Relaxed structures from a DFT study of these cases:
- solid Zn(C8H17N2)2 (C8H17N2 has SMILES C=C([N-]N(C)C)C(C)(C)C); molecular crystal, 2 formula units per primitive cell
- gaseous Zn(C8H17N2)2 (C8H17N2 has SMILES C=C([N-]N(C)C)C(C)(C)C); 2 formula units per primitive cell

They can include metastable forms, forms that only their symmetry keeps from distorting, and reference structures, such as a clean host or a free molecule. Many lattices were held, and may come from another functional.

The crystal (Zn(C8H17N2)2), relaxed in rev-vdW-DF2 with the lattice free:
{"group": "P-1", "cell": {"a": 8.788, "b": 9.494, "c": 12.453, "alpha": 73.78, "beta": 70.86, "gamma": 86.52}, "sites": [["C", "2i", 0.0654, 0.9416, 0.2054], ["C", "2i", 0.0682, 0.6976, 0.7149], ["C", "2i", 0.08, 0.2584, 0.8228], ["C", "2i", 0.0859, 0.8026, 0.1619], ["C", "2i", 0.1641, 0.6839, 0.2382], ["C", "2i", 0.1971, 0.8411, 0.0329], ["C", "2i", 0.2096, 0.282, 0.7072], ["C", "2i", 0.2312, 0.4575, 0.9641], ["C", "2i", 0.2376, 0.6975, 0.5193], ["C", "2i", 0.2489, 0.1343, 0.4354], ["C", "2i", 0.3639, 0.2427, 0.917], ["C", "2i", 0.3741, 0.2553, 0.2172], ["C", "2i", 0.4082, 0.1699, 0.3314], ["C", "2i", 0.4616, 0.4099, 0.3789], ["C", "2i", 0.4815, 0.732, 0.6446], ["C", "2i", 0.4875, 0.0262, 0.3131], ["H", "2i", 0.0094, 0.0803, 0.701], ["H", "2i", 0.0099, 0.0293, 0.1528], ["H", "2i", 0.0147, 0.3856, 0.2839], ["H", "2i", 0.0294, 0.8086, 0.6784], ["H", "2i", 0.0661, 0.6872, 0.8054], ["H", "2i", 0.0841, 0.6456, 0.3305], ["H", "2i", 0.1441, 0.541, 0.946], ["H", "2i", 0.1472, 0.9285, 0.9761], ["H", "2i", 0.1571, 0.6151, 0.5164], ["H", "2i", 0.1628, 0.2818, 0.6356], ["H", "2i", 0.1679, 0.0671, 0.4165], ["H", "2i", 0.1851, 0.9829, 0.196], ["H", "2i", 0.1862, 0.2349, 0.4499], ["H", "2i", 0.187, 0.3966, 0.0588], ["H", "2i", 0.1938, 0.5884, 0.2019], ["H", "2i", 0.1978, 0.8087, 0.4845], ["H", "2i", 0.2147, 0.7457, 0.997], ["H", "2i", 0.2704, 0.0714, 0.5178], ["H", "2i", 0.2766, 0.7281, 0.2394], ["H", "2i", 0.2868, 0.1921, 0.2011], ["H", "2i", 0.2958, 0.1924, 0.7103], ["H", "2i", 0.3124, 0.174, 0.009], ["H", "2i", 0.3158, 0.8808, 0.0273], ["H", "2i", 0.3233, 0.3631, 0.2224], ["H", "2i", 0.3484, 0.512, 0.9438], ["H", "2i", 0.3507, 0.4439, 0.3576], ["H", "2i", 0.3607, 0.6845, 0.4634], ["H", "2i", 0.3868, 0.1725, 0.857], ["H", "2i", 0.3962, 0.9519, 0.7588], ["H", "2i", 0.407, 0.9626, 0.2906], ["H", "2i", 0.434, 0.4008, 0.474], ["H", "2i", 0.4785, 0.2948, 0.9063], ["H", "2i", 0.4856, 0.2726, 0.1406], ["H", "2i", 0.4905, 0.0414, 0.6061], ["N", "2i", 0.0951, 0.2917, 0.9134], ["N", "2i", 0.2318, 0.673, 0.6429], ["N", "2i", 0.2527, 0.3588, 0.8884], ["N", "2i", 0.3377, 0.7792, 0.6513], ["Zn", "2i", 0.3416, 0.4559, 0.6923]]}

A free molecule (16 C, 34 H, 4 N and 1 Zn atoms), relaxed in rev-vdW-DF2:
55
pbc="F F F"
H -3.582 -4.18 2.484
H -2.627 -4.533 1.019
H -3.847 -3.232 0.996
H -1.542 -3.865 3.874
H -0.215 -2.788 3.346
H -0.525 -4.294 2.466
H -3.218 -2.043 3.761
H -3.399 -1.028 2.312
H -1.921 -0.912 3.309
H 1.104 4.581 -2.506
H 1.01 3.322 -3.765
H 2.534 4.214 -3.507
H 3.429 2.685 -0.208
H 2.592 4.228 -0.448
H 3.96 3.788 -1.513
H 3.749 2.026 -3.243
H 2.263 1.065 -3.42
H 3.291 0.868 -1.972
H 1.996 -0.712 0.792
H 2.44 -0.929 -0.924
H 2.496 -2.331 0.209
H 1.043 -3.566 -1.281
H 1.007 -2.158 -2.403
H -0.521 -2.86 -1.798
H 0.344 2.241 2.563
H 0.861 0.621 1.998
H -0.836 0.878 2.491
H -1.139 3.57 1.187
H -2.307 2.199 1.134
H -1.716 2.931 -0.386
H -3.106 -1.081 0.229
H -2.293 -1.985 -1.052
H 0.19 1.174 -3.075
H -1.041 2.091 -2.203
N -0.044 -2.32 0.767
N 0.841 2.294 0.011
C -1.326 -2.127 0.854
C 0.891 2.141 -1.278
C -3.082 -3.725 1.614
C -1.01 -3.462 2.997
C -2.676 -1.606 2.907
C 1.662 3.77 -3.001
C 3.083 3.396 -0.972
C 2.894 1.599 -2.694
C -2.006 -2.728 2.09
C 2.13 2.724 -1.969
C 1.958 -1.403 -0.058
C 0.518 -2.627 -1.536
C 0.034 1.34 2.003
C -1.437 2.656 0.639
C -2.118 -1.373 -0.149
C -0.154 1.445 -2.069
N 0.557 -1.689 -0.4
N -0.331 1.682 0.62
Zn -0.86 0.027 -0.839
